Relaxed point defects in KNaSn2O3 (P213)

Each is one defect in a periodic cell, named by the atoms that it adds and removes. Nearby atoms may have rearranged, and its site needn't be the most stable one. Unless it was free, the lattice is the bulk crystal's, which may come from another functional.

One O vacancy (K8Na8O23Sn16, charge +2), loosely relaxed in r2SCAN+rVV10:
55
Lattice="8.0083 8.0083 0 8.0083 0 -8.0083 0 8.0083 -8.0083" pbc="T T T"
K 9.962 9.956 -14.055
O 7.667 8.271 -13.964
K 14.065 14.001 -13.932
O 11.768 13.951 -12.296
O 13.959 11.765 -12.225
Sn 11.911 11.892 -12.113
Sn 15.984 12.04 -12.03
Sn 7.959 8.1 -11.902
Sn 11.966 15.971 -11.936
O 7.782 6.072 -11.708
O 9.984 8.333 -11.734
Na 5.782 5.743 -10.211
K 10.115 6.013 -10.156
O 12.363 7.755 -9.988
Na 10.19 9.993 -9.957
K 5.887 10.112 -9.976
O 11.747 11.816 -10.043
K 10.152 14.014 -10.003
O 4.364 7.749 -9.929
K 13.923 10.119 -9.929
Sn 8.038 8.054 -8.376
O 8.314 2.085 -8.335
O 6.057 4.27 -8.181
O 8.173 10.058 -8.248
Sn 8.11 4.137 -8.09
O 6.023 12.238 -8.103
Sn 8.073 12.155 -8.114
Sn 4.033 3.969 -7.988
Sn 11.98 4.027 -8.041
Sn 12.085 7.888 -7.952
Sn 0.107 8.087 -7.982
Sn 4.138 7.939 -7.875
O 9.961 7.712 -7.844
O 4.131 10.001 -7.773
O 2.087 7.664 -7.715
O 12.196 9.934 -7.711
Na 6.072 10.535 -6.325
Na 6.075 2.1 -6.121
O 8.283 12.179 -6.065
O 8.363 4.281 -6.029
Na 10.065 5.97 -6.018
K 9.898 9.886 -6.049
K 6.109 5.946 -5.921
Na 1.956 6.022 -5.946
O 5.964 3.71 -4.262
O 3.791 5.933 -4.349
Sn 3.907 3.874 -4.167
Sn 7.987 3.989 -4.024
Sn 3.994 7.972 -4.009
O 7.75 6.026 -3.614
O 9.923 8.3 -3.616
Sn 7.94 8.013 -3.477
Na 5.687 5.687 -2.213
O 3.783 3.871 -2.086
Na 2.242 1.959 -1.81

One O vacancy (K8Na8O23Sn16, charge +1, atomic moments summing to 0.5 μB), loosely relaxed in r2SCAN+rVV10:
55
Lattice="8.0083 8.0083 0 8.0083 0 -8.0083 0 8.0083 -8.0083" pbc="T T T"
Sn 8.058 8.033 -15.974
K 9.942 9.942 -14.065
O 7.688 8.273 -13.95
K 14.086 13.979 -13.918
O 11.765 13.938 -12.292
O 13.975 11.748 -12.225
Sn 11.917 11.867 -12.123
Sn 7.992 4.058 -12.011
Sn 11.985 7.982 -11.988
Sn 7.917 8.138 -11.892
O 9.963 8.323 -11.757
O 7.77 6.09 -11.71
Na 5.821 5.853 -10.207
K 10.071 6.098 -10.069
O 11.683 11.733 -10.076
K 10.042 14.079 -10.07
O 4.263 7.801 -9.972
O 12.326 7.77 -9.957
K 14.003 10.027 -9.997
Na 10.116 9.854 -9.86
K 5.936 10.069 -9.916
O 8.276 2.042 -8.332
O 6.076 4.292 -8.317
Sn 8.121 4.097 -8.133
O 8.165 10.011 -8.121
Sn 12.068 11.969 -8.064
Sn 8.095 12.106 -8.09
O 6.042 12.243 -8.108
Sn 11.998 4.007 -8.014
Sn 4.1 7.922 -7.905
Sn 12.158 7.893 -7.905
Sn 8.063 7.998 -7.774
O 2.061 7.672 -7.715
O 10.078 7.716 -7.738
O 12.291 9.944 -7.699
O 4.167 9.982 -7.721
Na 6.091 10.467 -6.273
Na 6.128 2.117 -6.106
O 8.305 4.236 -6.06
K 10.053 10.03 -6.073
K 5.984 5.838 -5.977
Na 10.094 5.902 -6.036
O 8.32 12.241 -6.045
Na 1.906 6.108 -5.873
O 3.768 5.943 -4.304
O 5.965 3.711 -4.218
Sn 7.947 8.081 -4.234
Sn 3.909 3.891 -4.094
Sn 7.98 4.059 -4.03
Sn 11.958 7.97 -3.992
O 9.915 8.321 -3.76
O 7.722 6.116 -3.738
Na 5.825 5.841 -2.146
O 3.741 3.833 -2.038
Na 2.154 1.883 -1.867

One K vacancy (K7Na8O24Sn16, charge -1), loosely relaxed in r2SCAN+rVV10:
55
Lattice="8.0083 8.0083 0 8.0083 0 -8.0083 0 8.0083 -8.0083" pbc="T T T"
Sn 8.078 8.073 -15.964
O 7.654 8.231 -13.96
K 14.067 13.957 -13.95
O 13.939 11.699 -12.3
O 11.724 13.912 -12.335
Sn 11.863 11.833 -12.18
Sn 11.945 7.994 -12.02
Sn 15.956 12.07 -12.04
Sn 11.973 15.945 -11.978
Sn 7.934 8.175 -11.924
O 7.739 6.098 -11.713
O 9.958 8.254 -11.658
Na 5.901 5.905 -10.117
K 10.085 6.054 -10.076
O 11.688 11.731 -10.089
K 10.076 14.062 -10.074
O 12.353 7.778 -9.982
K 5.947 10.079 -9.963
K 13.959 10.075 -9.968
O 4.317 7.75 -9.947
Na 10.111 9.896 -9.911
O 8.231 2.066 -8.375
O 6.078 4.302 -8.281
O 8.258 10.067 -8.321
O 6.052 12.331 -8.249
Sn 8.151 4.095 -8.092
Sn 12.066 11.971 -8.059
Sn 8.101 12.13 -8.117
Sn 8.045 8.033 -8.001
Sn 4.02 11.947 -8.003
Sn 4.093 7.923 -7.864
Sn 12.129 7.892 -7.927
O 2.066 7.662 -7.8
O 10.07 7.714 -7.772
O 4.365 9.95 -7.75
O 12.284 9.947 -7.694
Na 6.178 2.135 -6.147
O 8.263 4.325 -6.058
K 9.949 9.94 -6.075
Na 6.123 10.108 -6.121
O 8.33 12.259 -6.058
O 7.701 8.246 -5.966
K 6.06 5.943 -5.938
Na 1.883 6.136 -5.895
Na 9.898 6.092 -5.927
O 5.959 3.694 -4.257
O 3.747 5.933 -4.325
Sn 3.907 3.877 -4.115
Sn 8.002 4.015 -4.056
Sn 7.907 8.115 -3.896
O 9.957 8.314 -3.75
O 7.768 6.064 -3.688
O 3.686 3.752 -2.05
Na 5.904 5.902 -2.109
Na 2.133 1.86 -1.853

One Na vacancy (K8Na7O24Sn16, charge -1), loosely relaxed in r2SCAN+rVV10:
55
Lattice="8.0083 8.0083 0 8.0083 0 -8.0083 0 8.0083 -8.0083" pbc="T T T"
Sn 8.125 8.114 -15.932
K 10.01 10.009 -14.018
K 14.109 13.987 -13.957
O 7.649 8.466 -13.944
O 14.001 11.744 -12.285
O 11.769 13.983 -12.296
O 8.199 6.08 -12.155
Sn 11.964 11.941 -12.084
Sn 8.005 4.043 -12.045
Sn 11.986 7.987 -11.979
Sn 7.95 8.096 -11.912
O 9.99 8.418 -11.702
K 10.054 6.043 -10.084
K 10.078 14.095 -10.061
O 12.336 7.736 -9.952
O 3.834 8.21 -9.962
K 5.925 10.061 -9.975
O 11.754 11.768 -10.036
K 13.976 10.07 -9.926
Na 10.21 9.877 -9.797
O 8.506 2.088 -8.374
O 8.218 10.022 -8.389
O 6.067 12.327 -8.285
Sn 8.061 4.103 -8.074
Sn 8.118 12.078 -8.148
Sn 4.04 3.971 -8.007
Sn 4.103 7.934 -7.951
Sn 7.986 7.99 -8.033
Sn 4.047 11.987 -8.023
Sn 12.059 7.88 -7.899
O 6.064 3.789 -7.776
O 10.012 7.63 -7.795
O 11.963 9.925 -7.811
O 4.312 9.983 -7.601
O 2.087 7.653 -7.528
Na 6.221 10.207 -6.155
Na 5.996 2.142 -6.097
K 9.892 9.909 -6.113
O 8.237 12.021 -6.098
O 8.432 4.309 -6.032
K 6.044 5.932 -5.962
O 7.613 8.231 -5.999
Na 1.874 6.021 -5.831
Na 9.868 6.219 -5.814
O 3.778 5.944 -4.3
O 5.955 3.723 -4.225
Sn 3.904 3.891 -4.12
O 9.923 8.189 -4.052
Sn 7.987 4.046 -4.029
Sn 11.972 8.001 -3.988
Sn 7.884 8.126 -3.944
O 7.727 6.078 -3.694
O 3.707 3.791 -2.059
Na 5.866 5.867 -2.143
Na 2.183 1.898 -2.003

One Sn vacancy (K8Na8O24Sn15, charge -2), loosely relaxed in r2SCAN+rVV10:
55
Lattice="8.0083 8.0083 0 8.0083 0 -8.0083 0 8.0083 -8.0083" pbc="T T T"
Sn 8.149 8.144 -15.892
O 7.689 8.528 -13.91
K 10.088 10.085 -13.941
K 14.076 13.921 -13.86
O 11.642 14.208 -12.463
O 14.218 11.578 -12.376
O 8.225 6.109 -12.141
Sn 12.014 8.028 -11.947
Sn 7.962 8.112 -11.891
O 10.011 8.451 -11.689
Na 12.372 12.373 -11.643
K 10.069 6.067 -10.072
K 10.164 14.07 -10.111
K 5.936 10.072 -9.95
O 12.357 7.779 -9.929
O 3.879 8.218 -9.924
K 13.913 10.164 -9.947
Na 10.167 9.872 -9.779
O 11.568 11.646 -9.791
O 8.547 2.115 -8.324
O 8.225 10.049 -8.349
Sn 8.154 12.13 -8.177
O 6.089 12.349 -8.244
Sn 8.089 4.124 -8.063
Sn 8.007 8.014 -8.007
Sn 4.078 12.005 -7.979
Sn 4.018 3.908 -7.876
Sn 12.119 7.835 -7.858
Sn 4.122 7.941 -7.922
O 6.097 3.849 -7.776
O 10.041 7.682 -7.796
O 12.157 9.849 -7.559
O 4.331 9.994 -7.566
O 2.112 7.704 -7.469
O 8.455 12.158 -6.161
Na 6.049 2.196 -6.071
K 9.919 9.926 -6.088
Na 6.225 10.16 -6.13
O 8.454 4.312 -6.012
O 7.664 8.23 -5.964
K 6.07 5.942 -5.936
Na 9.869 6.22 -5.857
Na 1.927 6.048 -5.805
O 5.991 3.765 -4.164
O 3.833 5.989 -4.232
Sn 3.918 3.919 -4.083
Sn 0.118 4.021 -4.093
Sn 3.91 0.105 -4.001
Sn 8.029 4.072 -3.998
Sn 7.852 8.161 -3.881
O 9.862 8.444 -3.861
O 7.773 6.094 -3.67
Na 5.867 5.868 -2.137
Na 2.21 1.924 -1.956
O 3.751 3.852 -2.007

One interstitial O atom (K8Na8O25Sn16, charge -2), relaxed in r2SCAN+rVV10:
57
Lattice="8.0083 8.0083 0 8.0083 0 -8.0083 0 8.0083 -8.0083" pbc="T T T"
Sn 12.01 11.99 -15.982
K 9.916 9.967 -14.225
O 8.309 7.643 -14.018
K 14.111 13.854 -13.915
O 11.758 13.909 -12.336
O 13.955 11.703 -12.16
Sn 11.893 11.854 -12.135
Sn 7.97 8.041 -12.026
Sn 12.011 15.93 -12.024
Sn 7.973 3.992 -11.9
Sn 11.939 7.942 -11.949
O 7.761 6.034 -11.582
O 9.953 8.309 -11.564
K 10.013 14.067 -10.17
O 11.567 11.807 -10.089
K 10.093 5.97 -9.976
O 4.443 7.755 -10.016
Na 5.968 5.841 -9.927
O 12.318 7.779 -9.916
K 6.076 10.112 -9.911
K 13.827 10.136 -9.861
Na 10.243 9.835 -9.789
O 10.061 3.473 -8.555
O 1.967 8.137 -8.403
O 8.458 10.05 -8.309
Sn 8.103 4.03 -8.141
O 5.714 4.323 -8.055
Sn 3.972 7.941 -7.996
Sn 15.982 8 -8.009
Sn 8.072 8.058 -7.959
Sn 11.756 12.034 -8.027
Sn 8.223 12.109 -8.018
Sn 12.098 7.897 -7.852
O 6.235 12.076 -7.929
O 7.627 2.002 -7.818
O 11.961 9.958 -7.778
O 10.057 7.571 -7.686
O 4.397 9.919 -7.749
Na 5.891 2.483 -6.42
Na 6.204 10.329 -6.245
O 8.402 4.371 -6.075
K 6.014 6.017 -6.007
Na 10.02 6.012 -5.959
O 7.636 8.329 -5.951
K 9.962 9.922 -5.971
O 8.392 12.111 -5.919
Na 1.859 5.927 -5.834
O 5.935 3.713 -4.5
O 3.658 5.934 -4.377
Sn 7.918 4.093 -4.101
Sn 3.967 3.935 -3.948
Sn 7.875 8.155 -3.903
O 9.957 8.229 -3.832
O 7.636 6.118 -3.683
Na 2.105 1.79 -1.981
O 4.382 4.273 -1.998
Na 5.955 5.939 -1.885

One interstitial K atom (K9Na8O24Sn16, charge +1), loosely relaxed in r2SCAN+rVV10:
57
Lattice="8.0083 8.0083 0 8.0083 0 -8.0083 0 8.0083 -8.0083" pbc="T T T"
K 9.8 9.934 -14.076
O 7.723 8.176 -13.994
K 14.087 13.937 -13.981
O 13.852 11.678 -12.367
O 11.734 14.084 -12.355
Sn 15.922 12.039 -12.072
Sn 11.8 12.106 -12.025
Sn 7.899 8.091 -11.919
O 7.705 6.042 -11.714
O 9.954 8.234 -11.713
K 10.097 5.933 -10.122
Na 5.942 5.954 -10.061
K 10.094 14.184 -10.073
O 12.466 7.621 -9.982
O 4.375 7.804 -9.965
K 6.025 10.054 -9.972
K 13.97 10.085 -10.008
O 11.719 11.921 -10.006
Na 10.265 9.894 -9.927
O 8.467 10.057 -8.398
O 8.207 2.031 -8.319
O 6.099 4.335 -8.271
O 6.194 12.223 -8.314
Sn 8.252 7.945 -8.167
Sn 8.276 12.161 -8.208
Sn 8.135 4.098 -8.116
Sn 4.128 12.031 -8.09
Sn 4.091 3.99 -7.983
Sn 0.047 8.001 -8.02
O 10.234 7.641 -7.938
Sn 4.123 7.897 -7.928
Sn 12.258 7.869 -7.94
O 2.086 7.718 -7.769
O 12.31 9.946 -7.805
O 4.18 9.983 -7.676
K 6.757 10.138 -6.477
Na 6.178 2.1 -6.157
O 8.322 4.198 -6.057
O 8.074 7.891 -6.089
K 10.081 9.89 -6.139
O 8.377 12.233 -6.103
K 6.112 5.916 -5.948
Na 1.899 6.072 -5.946
Na 9.825 6.192 -5.944
Na 4.555 10.001 -5.489
O 3.687 5.8 -4.363
O 5.999 3.7 -4.248
Sn 3.949 3.767 -4.135
Sn 3.991 0.075 -3.972
Sn 8.019 4.033 -4.019
Sn 7.97 8.094 -4.008
Sn 3.93 7.756 -3.925
O 7.826 6.068 -3.676
O 9.979 8.4 -3.681
O 3.74 3.703 -2.071
Na 6.033 5.855 -2.105
Na 2.117 1.918 -1.841

One interstitial Na atom (K8Na9O24Sn16, charge +1), loosely relaxed in r2SCAN+rVV10:
57
Lattice="8.0083 8.0083 0 8.0083 0 -8.0083 0 8.0083 -8.0083" pbc="T T T"
O 7.683 8.391 -13.98
K 9.988 9.949 -14.015
K 13.995 14.058 -13.991
O 13.851 11.778 -12.373
O 11.64 14.02 -12.285
Sn 15.812 12.245 -12.15
Sn 11.82 11.962 -12.095
Sn 11.979 7.978 -11.964
Sn 8.026 12.021 -11.952
Sn 3.958 8.003 -11.866
Sn 7.893 8.245 -11.914
O 9.952 8.284 -11.762
O 7.596 6.215 -11.712
K 10.042 6.11 -10.057
Na 5.93 5.939 -10.004
O 11.732 11.818 -10.025
K 10.087 14.074 -9.989
O 12.322 7.834 -9.938
K 5.961 10.053 -9.893
K 13.923 10.117 -9.942
O 4.342 7.727 -9.811
Na 10.143 9.905 -9.848
Na 2.706 9.33 -9.262
O 8.498 2.073 -8.457
O 8.223 10.096 -8.253
O 6.001 12.344 -8.323
O 6.092 4.238 -8.168
Sn 8.06 12.16 -8.16
Sn 4.05 3.998 -7.989
Sn 8.144 4.124 -8.05
Sn 0.119 8.072 -7.958
Sn 4.022 11.917 -7.997
Sn 12.096 7.933 -7.883
Sn 8.031 8.062 -7.942
O 10.048 7.738 -7.767
O 2.165 7.699 -7.657
Sn 4.263 7.763 -7.706
O 12.229 9.983 -7.656
O 4.318 9.865 -7.624
Na 6.082 2.179 -6.055
K 9.919 9.998 -6.057
Na 6.123 10.087 -6.053
O 8.276 12.41 -6.116
O 8.31 4.154 -5.998
Na 1.959 6.095 -5.859
Na 9.852 6.105 -5.9
O 7.772 8.23 -5.889
K 6.144 5.892 -5.831
O 3.808 5.922 -4.181
O 5.979 3.734 -4.106
Sn 3.935 3.868 -4.061
Sn 7.921 8.12 -3.829
O 7.87 6.073 -3.677
O 9.965 8.513 -3.478
Na 1.421 2.607 -2.556
Na 5.91 5.952 -2.127
O 3.518 3.548 -2.007

One interstitial Sn atom (K8Na8O24Sn17, charge +4), relaxed in r2SCAN+rVV10:
57
Lattice="8.0083 8.0083 0 8.0083 0 -8.0083 0 8.0083 -8.0083" pbc="T T T"
K 9.943 9.853 -14.132
O 7.69 8.201 -14.047
K 14.159 13.935 -14.013
O 11.364 13.896 -12.805
O 13.897 11.797 -12.294
Sn 11.884 11.772 -12.124
Sn 15.952 12.016 -12.078
Sn 7.94 8.074 -11.999
O 9.986 8.236 -11.921
O 7.792 6.03 -11.769
Na 5.938 5.883 -10.162
K 10.076 6.042 -10.21
O 4.302 7.662 -10.126
K 6.093 9.918 -10.115
O 11.712 11.88 -10.104
K 10.024 14.085 -10.087
Na 10.172 9.845 -9.992
O 12.168 7.837 -9.948
K 13.858 10.145 -9.902
O 6.14 12.34 -8.417
O 8.23 2.095 -8.273
Sn 8.074 4.117 -8.276
O 8.408 9.92 -8.348
Sn 4.274 11.735 -8.321
O 6.059 4.265 -8.142
Sn 8.215 11.998 -8.143
Sn 4.091 7.799 -8.048
Sn 12.007 12.004 -8.037
O 2.061 7.731 -7.866
Sn 12.217 7.926 -7.921
Sn 8.008 7.975 -7.87
O 4.35 9.875 -7.691
O 12.132 9.944 -7.725
O 10.12 7.188 -7.369
Sn 10.676 5.308 -6.667
Na 6.139 2.067 -6.202
O 8.787 4.631 -6.153
O 8.297 12.18 -6.106
K 6.053 5.988 -5.967
K 9.922 9.975 -6.04
Na 6.056 10.056 -6.009
Na 1.843 6.163 -5.877
O 7.639 8.333 -5.857
Na 9.187 6.819 -5.224
O 6.097 3.689 -4.416
O 3.856 5.913 -4.308
Sn 4.034 3.882 -4.243
Sn 11.821 8.036 -4.065
Sn 8.03 4.185 -4
Sn 3.996 7.963 -4.014
O 7.669 6.206 -3.679
Sn 7.695 8.332 -3.724
O 9.808 8.367 -3.699
O 3.649 3.634 -2.178
Na 5.939 6.056 -2.093
Na 1.973 1.929 -1.97
Sn 0.027 0.034 -0.046

One interstitial Sn atom (K8Na8O24Sn17, charge +2), loosely relaxed in r2SCAN+rVV10:
57
Lattice="8.0083 8.0083 0 8.0083 0 -8.0083 0 8.0083 -8.0083" pbc="T T T"
K 9.924 9.997 -14.051
O 7.641 8.269 -14.024
K 14.072 13.955 -13.981
O 14.014 11.615 -12.331
Sn 12.02 11.896 -12.12
Sn 7.895 8.132 -11.974
Sn 4.032 8.047 -11.936
O 9.95 8.311 -11.856
O 12.131 13.976 -11.876
O 7.796 6.071 -11.834
Na 5.92 6.024 -10.272
K 10.035 6.048 -10.338
O 12.429 7.755 -10.094
K 14.041 10.034 -10.08
O 11.656 11.561 -10.116
Na 10.03 9.865 -10.025
K 5.936 10.084 -9.974
O 4.187 8.073 -9.89
K 10.214 14.121 -9.739
O 6.146 4.38 -8.609
O 8.382 2.088 -8.527
O 8.208 10.06 -8.394
O 6.025 12.417 -8.369
O 10.066 7.672 -8.151
Sn 12.169 11.922 -8.159
Sn 8.095 12.118 -8.163
Sn 12.275 7.927 -8.086
Sn 7.903 8.063 -8.105
Sn 8.076 0.09 -8.016
Sn 8.043 4.014 -8.048
Sn 4.117 8.047 -7.835
O 12.443 9.925 -7.712
O 2.077 7.766 -7.649
O 4.251 10.115 -7.586
Sn 10.144 5.865 -7.03
K 9.972 9.87 -6.182
O 7.75 3.705 -6.081
O 7.709 8.248 -6.07
Na 6.184 10.149 -6.147
O 8.287 12.2 -6.122
K 6.039 5.915 -5.998
Na 6.051 2.045 -5.949
Na 1.8 6.164 -5.861
O 3.752 5.957 -4.392
Na 9.928 5.959 -4.318
Sn 3.817 3.899 -4.191
Sn 3.969 7.998 -4.101
Sn 8.002 12.024 -4.09
O 5.832 3.753 -4.03
Sn 7.838 3.925 -4.033
Sn 7.887 8.104 -4.002
O 7.755 6.021 -3.807
O 9.964 8.154 -3.81
Na 5.895 5.867 -2.317
O 3.546 3.7 -2.135
Na 2.142 1.798 -2.009
Sn 4.059 3.999 -0.214

One interstitial Sn atom (K8Na8O24Sn17, charge +3, atomic moments summing to 0.8 μB), relaxed in r2SCAN+rVV10:
57
Lattice="8.0083 8.0083 0 8.0083 0 -8.0083 0 8.0083 -8.0083" pbc="T T T"
K 9.98 9.867 -14.153
O 7.696 8.191 -14.053
K 14.157 13.909 -14.057
O 11.338 13.925 -12.739
O 13.889 11.834 -12.266
Sn 11.866 11.823 -12.125
Sn 7.947 8.068 -12.008
O 9.989 8.245 -11.925
O 7.817 6.027 -11.78
Na 5.946 5.846 -10.176
K 10.091 6.012 -10.187
O 4.324 7.608 -10.131
K 6.11 9.888 -10.144
O 11.714 11.894 -10.096
K 10.016 14.093 -10.095
Na 10.191 9.851 -10.005
O 12.15 7.852 -9.941
K 13.844 10.159 -9.886
O 6.298 12.281 -8.577
O 8.453 9.92 -8.374
O 8.222 2.111 -8.25
Sn 4.394 11.723 -8.344
Sn 8.058 4.139 -8.208
Sn 8.309 11.992 -8.158
O 6.038 4.264 -8.135
Sn 4.112 7.765 -8.056
Sn 11.984 12.016 -8.02
O 2.068 7.757 -7.878
Sn 12.153 7.926 -7.905
Sn 8.011 7.999 -7.864
O 4.457 9.808 -7.759
O 12.12 9.951 -7.724
O 10.064 7.329 -7.354
Sn 10.592 5.308 -6.68
Na 6.138 2.07 -6.215
O 8.603 4.622 -6.069
O 8.275 12.159 -6.103
K 6.039 5.995 -5.952
K 9.92 9.964 -6.027
Na 6.055 10.082 -6.007
Na 1.857 6.145 -5.889
O 7.613 8.363 -5.84
Na 9.158 6.831 -5.207
O 6.067 3.667 -4.435
Sn 4.012 3.865 -4.259
O 3.847 5.913 -4.281
Sn 11.82 8.009 -4.059
Sn 7.944 12.009 -4.07
Sn 7.987 4.183 -3.994
Sn 3.998 7.958 -4.008
O 7.636 6.224 -3.652
Sn 7.688 8.347 -3.707
O 9.803 8.38 -3.673
O 3.711 3.559 -2.214
Na 5.912 6.058 -2.102
Na 2.008 1.934 -1.933
Sn 0.034 0.045 -0.054

One interstitial Sn atom (K8Na8O24Sn17, charge +1, atomic moments summing to 0.6 μB), loosely relaxed in r2SCAN+rVV10:
57
Lattice="8.0083 8.0083 0 8.0083 0 -8.0083 0 8.0083 -8.0083" pbc="T T T"
K 9.89 10.011 -14.087
O 7.631 8.259 -14.008
K 14.054 13.947 -13.968
O 14.007 11.608 -12.314
Sn 12.008 11.903 -12.113
Sn 7.89 8.114 -11.97
O 7.816 6.051 -11.855
Sn 4.037 8.031 -11.913
O 9.944 8.298 -11.862
O 12.142 13.962 -11.749
K 10.029 6.035 -10.3
Na 5.946 5.991 -10.219
O 12.449 7.755 -10.131
K 14.011 10.052 -10.061
O 11.603 11.498 -10.133
Na 10.02 9.79 -9.988
K 5.942 10.102 -9.982
O 4.177 8.111 -9.866
K 10.211 14.132 -9.723
O 8.309 2.003 -8.495
O 6.002 4.386 -8.504
O 8.177 10.046 -8.387
O 6.055 12.403 -8.376
Sn 8.018 4.034 -8.2
O 10.12 7.799 -8.172
Sn 12.056 11.9 -8.154
Sn 8.119 12.109 -8.181
Sn 12.304 7.941 -8.106
Sn 7.954 8.034 -8.082
Sn 0.053 8.038 -8.001
Sn 4.117 8.057 -7.816
O 12.425 9.927 -7.686
O 2.082 7.745 -7.624
O 4.229 10.123 -7.582
Sn 10.232 5.944 -6.993
O 7.815 3.788 -6.158
K 9.983 9.862 -6.161
Na 6.204 10.178 -6.179
Na 6.133 2.111 -6.083
O 8.271 12.189 -6.138
K 6.057 5.909 -6.043
O 7.725 8.279 -6.05
Na 1.791 6.145 -5.856
O 3.743 5.952 -4.409
Na 9.933 5.971 -4.301
Sn 3.823 3.896 -4.201
O 5.845 3.76 -4.082
Sn 7.856 3.928 -4.108
Sn 3.962 7.996 -4.123
Sn 8.007 12.003 -4.095
Sn 7.885 8.105 -3.987
O 7.761 6.02 -3.822
O 9.961 8.155 -3.767
Na 5.903 5.854 -2.329
O 3.583 3.706 -2.14
Na 2.13 1.806 -1.968
Sn 4.083 4.016 -0.208

O in place of one K atom (K7Na8O25Sn16, charge +1), loosely relaxed in r2SCAN+rVV10:
56
Lattice="8.0083 8.0083 0 8.0083 0 -8.0083 0 8.0083 -8.0083" pbc="T T T"
Sn 8.003 8.004 -15.934
O 7.58 8.158 -13.957
O 11.66 11.137 -13.92
K 14.082 13.913 -13.911
O 11.594 13.842 -12.426
Sn 12.055 11.939 -12.162
O 14.029 11.723 -12.137
Sn 8.059 4.07 -11.982
Sn 11.918 8.082 -12.041
Sn 7.917 8.164 -11.95
Sn 11.944 15.844 -11.878
O 9.932 8.288 -11.752
O 7.809 6.084 -11.696
O 11.575 11.505 -10.282
K 9.944 13.908 -10.053
Na 6.168 6.033 -9.965
K 10.082 6.142 -10.043
O 12.261 7.891 -9.989
Na 10.066 9.804 -9.959
K 13.984 10.003 -9.991
K 5.958 10.069 -9.985
O 4.295 7.394 -9.909
O 3.548 9.985 -8.725
O 6.107 4.297 -8.4
O 8.084 1.991 -8.318
O 8.398 10.039 -8.347
Sn 12.101 11.899 -8.217
Sn 8.185 4.002 -8.094
Sn 3.89 8.105 -7.976
Sn 7.929 12.007 -7.983
Sn 12.117 7.863 -7.948
Sn 8.078 8.059 -7.943
Sn 3.97 11.775 -7.938
O 1.955 7.473 -7.832
O 10.09 7.681 -7.691
O 12.304 9.917 -7.696
O 5.952 11.599 -7.581
Na 6.137 2.068 -6.154
O 8.196 4.4 -6.121
K 5.976 5.994 -6.067
K 10.05 9.96 -6
O 8.433 12.237 -5.986
Na 9.806 6.123 -5.894
Na 1.853 6.173 -5.866
O 7.688 8.287 -5.941
Na 6.001 10.041 -5.897
O 5.885 3.647 -4.393
O 3.766 6.043 -4.426
Sn 7.913 4.015 -4.142
Sn 7.877 8.067 -3.908
Sn 3.95 4.067 -3.849
O 7.664 6.041 -3.727
O 9.928 8.194 -3.736
Na 5.894 6.132 -2.126
Na 1.742 1.815 -2.005
O 4.296 4.5 -1.849

O in place of one K atom (K7Na8O25Sn16, charge -1), loosely relaxed in r2SCAN+rVV10:
56
Lattice="8.0083 8.0083 0 8.0083 0 -8.0083 0 8.0083 -8.0083" pbc="T T T"
O 7.921 8.981 -14.199
K 14.056 13.912 -13.942
O 8.059 7.56 -13.698
O 11.754 13.917 -12.351
O 13.938 11.68 -12.304
Sn 11.86 11.833 -12.196
Sn 15.974 12.014 -12.023
Sn 12.019 15.952 -12.022
Sn 11.89 8.008 -11.948
Sn 7.945 8.037 -11.673
O 7.731 5.975 -11.458
O 9.945 8.283 -11.369
Na 5.817 5.821 -10.113
O 11.708 11.794 -10.097
K 10.088 14.068 -10.122
K 10.149 6.005 -9.988
O 4.384 7.765 -9.996
K 5.985 10.111 -9.982
K 13.92 10.099 -10.004
O 12.437 7.725 -9.949
Na 10.114 9.993 -9.831
O 8.322 2.237 -8.691
O 8.271 10.106 -8.28
O 6.073 12.363 -8.26
O 6.05 4.283 -8.224
Sn 8.113 0.277 -8.145
Sn 8.145 4.197 -8.123
O 2.072 7.824 -8.051
Sn 12.031 12.009 -8.059
Sn 8.123 12.174 -8.104
Sn 8.073 8.055 -8.005
Sn 4.047 11.929 -8.001
Sn 4.095 7.945 -7.923
Sn 12.158 7.907 -7.899
O 4.464 9.949 -7.753
O 10.095 7.728 -7.739
O 12.229 9.977 -7.734
Na 6.038 2.322 -6.142
O 8.249 4.314 -6.078
Na 1.912 6.174 -6.057
K 9.958 9.964 -6.065
Na 6.174 10.11 -6.133
O 7.708 8.25 -5.969
O 8.318 12.287 -6.041
K 6.045 5.996 -5.925
Na 9.88 6.116 -5.893
O 3.691 5.958 -4.317
O 5.947 3.779 -4.236
Sn 3.89 3.908 -4.112
Sn 8.013 4.009 -4.08
Sn 7.931 8.128 -3.899
O 9.992 8.308 -3.806
O 7.818 6.073 -3.721
O 3.709 3.739 -2.051
Na 5.957 5.889 -2.129
Na 2.207 1.873 -1.949

O in place of one K atom (K7Na8O25Sn16, charge -3), loosely relaxed in r2SCAN+rVV10:
56
Lattice="8.0083 8.0083 0 8.0083 0 -8.0083 0 8.0083 -8.0083" pbc="T T T"
Sn 8.217 8.172 -15.892
O 7.578 8.405 -13.975
K 14.144 14.03 -13.877
O 8.431 6.045 -12.256
O 11.645 13.961 -12.309
Sn 4.086 8.016 -12.058
Sn 12.054 11.952 -12.142
Sn 7.978 8.113 -11.954
O 10.293 8.296 -11.884
O 14.081 12.164 -11.717
O 6.014 7.486 -11.5
K 10.245 6.137 -10.182
Na 10.035 9.925 -10.182
Na 5.931 5.78 -10.109
K 5.976 10.013 -10.091
O 11.637 11.754 -10.091
K 9.999 14.145 -10.116
O 12.524 7.826 -9.961
O 3.71 8.249 -10.018
K 14.063 10.103 -9.913
O 8.413 2.139 -8.45
O 8.28 10.057 -8.47
O 6.117 12.387 -8.524
O 6.122 4.244 -8.231
Sn 8.108 8.009 -8.165
Sn 8.235 4.158 -8.148
Sn 4.123 11.956 -8.109
Sn 12.073 11.981 -8.074
Sn 4.109 8.007 -8.043
Sn 8.094 12.086 -8.047
O 10.135 7.742 -7.883
Sn 12.2 7.901 -7.916
O 4.536 9.994 -7.726
O 12.305 9.969 -7.711
O 2.161 7.725 -7.518
Na 6.238 9.97 -6.202
Na 6.055 2.085 -6.115
O 8.389 4.432 -6.126
K 6.11 5.947 -6.073
O 7.718 8.136 -6.124
K 9.965 9.895 -6.129
O 7.744 11.694 -6.058
Na 9.815 6.396 -5.766
Na 2.162 6.575 -5.578
O 6.033 3.618 -4.359
Sn 3.983 3.93 -4.211
O 4.139 5.993 -4.233
Sn 0.082 4.042 -4.056
Sn 8.062 4.036 -4.147
Sn 4.251 8.101 -4.013
Sn 7.832 8.122 -4.013
O 9.82 8.205 -4.036
O 7.703 6.064 -3.744
Na 5.847 5.869 -2.306
Na 2.122 1.891 -2.165
O 3.736 3.76 -2.157
